Relaxed structures from a DFT study of these cases:
- Hf in place of one Rh atom in the top plane of the Rh(110) surface
- Hf in place of one Rh atom 1.2 Å below the Rh(110) surface
- Hf in place of one Rh atom 4.0 Å below the Rh(110) surface
- Hf in place of one Rh atom 5.2 Å below the Rh(110) surface

They can include metastable forms, forms that only their symmetry keeps from distorting, and reference structures, such as a clean host or a free molecule. Many lattices were held, and may come from another functional. Learned potentials proposed many of the starting structures, and made any amorphous part.

A slab (1 Hf and 47 Rh atoms), relaxed in rev-vdW-DF2 with the first 12 atoms held:
48
Lattice="8.0755 0 0 -2.6918 7.6136 0 0 0 22.9" pbc="T T F"
Rh 5.832 0.634 5.5
Rh 1.346 1.903 5.5
Rh 4.935 3.172 5.5
Rh 0.449 4.441 5.5
Rh 4.038 5.71 5.5
Rh -0.449 6.979 5.5
Rh 0 0 6.846
Rh 3.589 1.269 6.846
Rh -0.897 2.538 6.846
Rh 2.692 3.807 6.846
Rh -1.794 5.076 6.846
Rh 1.794 6.345 6.846
Rh 5.83 0.633 8.139
Rh 1.348 1.905 8.139
Rh 4.935 3.171 8.133
Rh 0.451 4.44 8.138
Rh 4.035 5.712 8.138
Rh -0.449 6.981 8.133
Rh 3.589 1.269 9.528
Rh 7.173 2.54 9.542
Rh 2.695 3.81 9.538
Rh -1.795 5.076 9.514
Rh 1.791 6.341 9.538
Rh -2.687 7.611 9.542
Rh 5.835 0.633 10.818
Rh 1.343 1.905 10.818
Rh 4.938 3.175 10.821
Rh 0.445 4.438 10.82
Rh 4.042 5.714 10.82
Rh -0.452 6.976 10.821
Rh 3.589 1.269 12.148
Rh -0.897 2.542 12.2
Rh 2.721 3.808 12.167
Rh -1.795 5.076 12.206
Rh 1.765 6.344 12.167
Rh 5.383 7.61 12.201
Rh 5.811 0.629 13.555
Rh 1.368 1.909 13.555
Rh 4.945 3.178 13.589
Rh 0.44 4.445 13.58
Rh 4.047 5.707 13.58
Rh -0.459 6.973 13.589
Rh 8.067 0.017 14.796
Rh 3.589 1.269 14.772
Rh -0.889 2.521 14.796
Rh 2.688 3.806 14.774
Rh 1.798 6.345 14.774
Hf -1.794 5.076 14.89

A slab (1 Hf and 47 Rh atoms), relaxed in rev-vdW-DF2 with the first 12 atoms held:
48
Lattice="8.0755 0 0 -2.6918 7.6136 0 0 0 22.9" pbc="T T F"
Rh 5.832 0.634 5.5
Rh 1.346 1.903 5.5
Rh 4.935 3.172 5.5
Rh 0.449 4.441 5.5
Rh 4.038 5.71 5.5
Rh -0.449 6.979 5.5
Rh 0 0 6.846
Rh 3.589 1.269 6.846
Rh -0.897 2.538 6.846
Rh 2.692 3.807 6.846
Rh -1.794 5.076 6.846
Rh 1.794 6.345 6.846
Rh 5.83 0.636 8.144
Rh 1.348 1.906 8.138
Rh 4.935 3.172 8.12
Rh 0.446 4.439 8.138
Rh 4.04 5.709 8.144
Rh -0.449 6.979 8.134
Rh 8.071 0.001 9.533
Rh 3.593 1.272 9.541
Rh 7.169 2.533 9.54
Rh 2.701 3.812 9.54
Rh 6.277 5.073 9.541
Rh 1.799 6.343 9.533
Rh 5.83 0.636 10.834
Rh 1.358 1.902 10.799
Rh 4.935 3.172 10.84
Rh 0.436 4.443 10.799
Rh 4.04 5.708 10.834
Rh -0.449 6.979 10.79
Rh 8.073 0 12.179
Rh 3.585 1.266 12.191
Rh -0.887 2.537 12.191
Rh 2.681 3.808 12.191
Rh -1.791 5.079 12.191
Rh 1.797 6.344 12.179
Rh 1.371 1.898 13.53
Rh 0.423 4.447 13.53
Rh -0.449 6.979 13.512
Rh 5.836 0.631 13.589
Rh 4.034 5.714 13.589
Hf 4.935 3.172 13.715
Rh 0.009 0.001 14.764
Rh 3.52 1.236 14.836
Rh -0.813 2.554 14.831
Rh 2.608 3.79 14.832
Rh -1.725 5.109 14.836
Rh 1.785 6.343 14.764

A slab (1 Hf and 47 Rh atoms), relaxed in rev-vdW-DF2 with the first 12 atoms held:
48
Lattice="8.0755 0 0 -2.6918 7.6136 0 0 0 22.9" pbc="T T F"
Rh 5.832 0.634 5.5
Rh 1.346 1.903 5.5
Rh 4.935 3.172 5.5
Rh 0.449 4.441 5.5
Rh 4.038 5.71 5.5
Rh -0.449 6.979 5.5
Rh 0 0 6.846
Rh 3.589 1.269 6.846
Rh -0.897 2.538 6.846
Rh 2.692 3.807 6.846
Rh -1.794 5.076 6.846
Rh 1.794 6.345 6.846
Rh 1.369 1.9 8.13
Rh 4.935 3.172 8.135
Rh 0.425 4.445 8.13
Rh -0.449 6.979 8.121
Rh 5.834 0.636 8.155
Rh 4.036 5.709 8.155
Rh 0.003 0.002 9.548
Rh 3.585 1.263 9.539
Rh -0.883 2.539 9.538
Rh 2.678 3.806 9.538
Rh -1.79 5.082 9.539
Rh 1.791 6.343 9.548
Rh 5.832 0.639 10.835
Rh 1.355 1.899 10.828
Rh 0.44 4.446 10.828
Rh 4.038 5.706 10.835
Rh -0.449 6.979 10.831
Hf 4.935 3.172 10.907
Rh 0.009 0.005 12.198
Rh 3.563 1.244 12.222
Rh -0.854 2.538 12.221
Rh 2.648 3.808 12.221
Rh -1.769 5.101 12.222
Rh 1.785 6.34 12.198
Rh 5.83 0.641 13.57
Rh 1.371 1.898 13.637
Rh 4.935 3.173 13.644
Rh 0.423 4.447 13.637
Rh 4.04 5.704 13.57
Rh -0.449 6.979 13.674
Rh 3.595 1.258 14.817
Rh 7.183 2.521 14.814
Rh 2.687 3.824 14.814
Rh 6.275 5.087 14.817
Rh 1.819 6.348 14.792
Rh 5.359 7.611 14.792

A slab (1 Hf and 47 Rh atoms), relaxed in rev-vdW-DF2 with the first 12 atoms held:
48
Lattice="8.0755 0 0 -2.6918 7.6136 0 0 0 22.9" pbc="T T F"
Rh 5.832 0.634 5.5
Rh 1.346 1.903 5.5
Rh 4.935 3.172 5.5
Rh 0.449 4.441 5.5
Rh 4.038 5.71 5.5
Rh -0.449 6.979 5.5
Rh 0 0 6.846
Rh 3.589 1.269 6.846
Rh -0.897 2.538 6.846
Rh 2.692 3.807 6.846
Rh -1.794 5.076 6.846
Rh 1.794 6.345 6.846
Rh 1.331 1.884 8.142
Rh 4.964 3.168 8.144
Rh 0.42 4.446 8.144
Rh 4.052 5.73 8.142
Rh 5.835 0.636 8.154
Rh -0.452 6.978 8.154
Hf 2.692 3.807 9.521
Rh 0 0 9.567
Rh 3.587 1.273 9.553
Rh -0.889 2.535 9.567
Rh 6.272 5.079 9.567
Rh 1.797 6.341 9.553
Rh 5.836 0.637 10.84
Rh -0.452 6.977 10.84
Rh 1.341 1.897 10.856
Rh 4.949 3.171 10.862
Rh 0.434 4.443 10.862
Rh 4.043 5.717 10.856
Rh 0 0 12.248
Rh 3.591 1.271 12.201
Rh -0.87 2.536 12.233
Rh 6.254 5.078 12.233
Rh 1.793 6.343 12.201
Rh 2.692 3.807 12.256
Rh 5.831 0.637 13.601
Rh 1.348 1.904 13.592
Rh 4.933 3.17 13.619
Rh 0.451 4.444 13.619
Rh 4.036 5.71 13.592
Rh -0.448 6.977 13.601
Rh 0 0.001 14.825
Rh 3.586 1.267 14.8
Rh -0.898 2.539 14.811
Rh -1.794 5.076 14.812
Rh 1.798 6.347 14.8
Rh 2.692 3.807 14.863
